Relaxed structures from a DFT study of gaseous Ga(C5Me5)Me; name: methyl(pentamethylcyclopentadienyl)gallium

They can include metastable forms and fragments. An ion may have rearranged or come apart. Learned potentials proposed many of the starting structures.

The neutral form of Ga(C5Me5)Me (11 C, 1 Ga and 18 H atoms, doublet), relaxed in ωB97X-D3(BJ):
30
pbc="F F F"
Ga 0.741 -1.296 -0.46
C 1.459 0.402 2.452
C 0.494 0.267 1.307
C -0.716 -0.488 1.314
C -1.205 -1.37 2.424
C -1.34 -0.322 0.039
C -2.661 -0.909 -0.376
C -0.56 0.61 -0.721
C -0.898 1.124 -2.092
C 0.577 0.965 0.057
C 1.659 1.932 -0.334
H 1.156 1.218 3.13
H 2.476 0.631 2.098
H 1.514 -0.521 3.048
H -1.912 -0.834 3.082
H -1.727 -2.257 2.033
H -0.375 -1.725 3.052
H -3.498 -0.263 -0.059
H -2.822 -1.9 0.073
H -2.73 -1.024 -1.468
H -1.559 2.006 -2.035
H -1.417 0.363 -2.694
H 0.004 1.423 -2.646
H 2.648 1.604 0.023
H 1.723 2.047 -1.426
H 1.472 2.933 0.092
C 1.744 -1.174 -2.239
H 1.01 -1.035 -3.049
H 2.427 -0.311 -2.21
H 2.316 -2.096 -2.414

The cation of Ga(C5Me5)Me (11 C, 1 Ga and 18 H atoms, charge +1, singlet), relaxed in ωB97X-D3(BJ):
30
pbc="F F F"
Ga 0.679 -0.811 -0.665
C 1.564 0.358 2.285
C 0.57 0.321 1.159
C -0.572 -0.558 1.065
C -0.973 -1.593 2.077
C -1.31 -0.204 -0.124
C -2.613 -0.808 -0.565
C -0.625 0.894 -0.765
C -1.091 1.631 -1.988
C 0.537 1.218 0.029
C 1.489 2.352 -0.226
H 1.207 1.042 3.071
H 2.546 0.719 1.952
H 1.699 -0.632 2.743
H -1.626 -1.134 2.836
H -1.532 -2.42 1.616
H -0.103 -2.015 2.598
H -3.449 -0.258 -0.105
H -2.699 -1.86 -0.26
H -2.74 -0.754 -1.655
H -1.753 2.46 -1.689
H -1.66 0.98 -2.666
H -0.252 2.063 -2.549
H 2.49 2.142 0.175
H 1.587 2.57 -1.298
H 1.118 3.264 0.267
C 1.728 -2.063 -1.684
H 1.169 -2.365 -2.581
H 2.673 -1.589 -1.984
H 1.94 -2.947 -1.069

The anion of Ga(C5Me5)Me (11 C, 1 Ga and 18 H atoms, charge -1, singlet), relaxed in ωB97X-D3(BJ):
30
pbc="F F F"
Ga 0.66 -1.013 -1.599
C -2.035 -1.984 1.318
C -1.107 -0.865 0.929
C -1.392 0.155 -0.014
C -2.731 0.4 -0.661
C -0.207 0.924 -0.209
C -0.117 2.234 -0.947
C 0.828 0.338 0.595
C 2.203 0.914 0.811
C 0.253 -0.765 1.296
C 0.973 -1.72 2.212
H -3.09 -1.657 1.327
H -1.805 -2.37 2.325
H -1.964 -2.839 0.617
H -2.64 1.071 -1.53
H -3.187 -0.538 -1.021
H -3.454 0.867 0.036
H -0.486 3.079 -0.332
H -0.711 2.225 -1.876
H 0.919 2.465 -1.236
H 2.226 1.646 1.642
H 2.569 1.433 -0.088
H 2.941 0.13 1.049
H 0.971 -2.751 1.813
H 2.025 -1.429 2.354
H 0.508 -1.759 3.215
C 1.805 0.284 -2.813
H 1.145 0.973 -3.376
H 2.56 0.897 -2.285
H 2.336 -0.346 -3.554
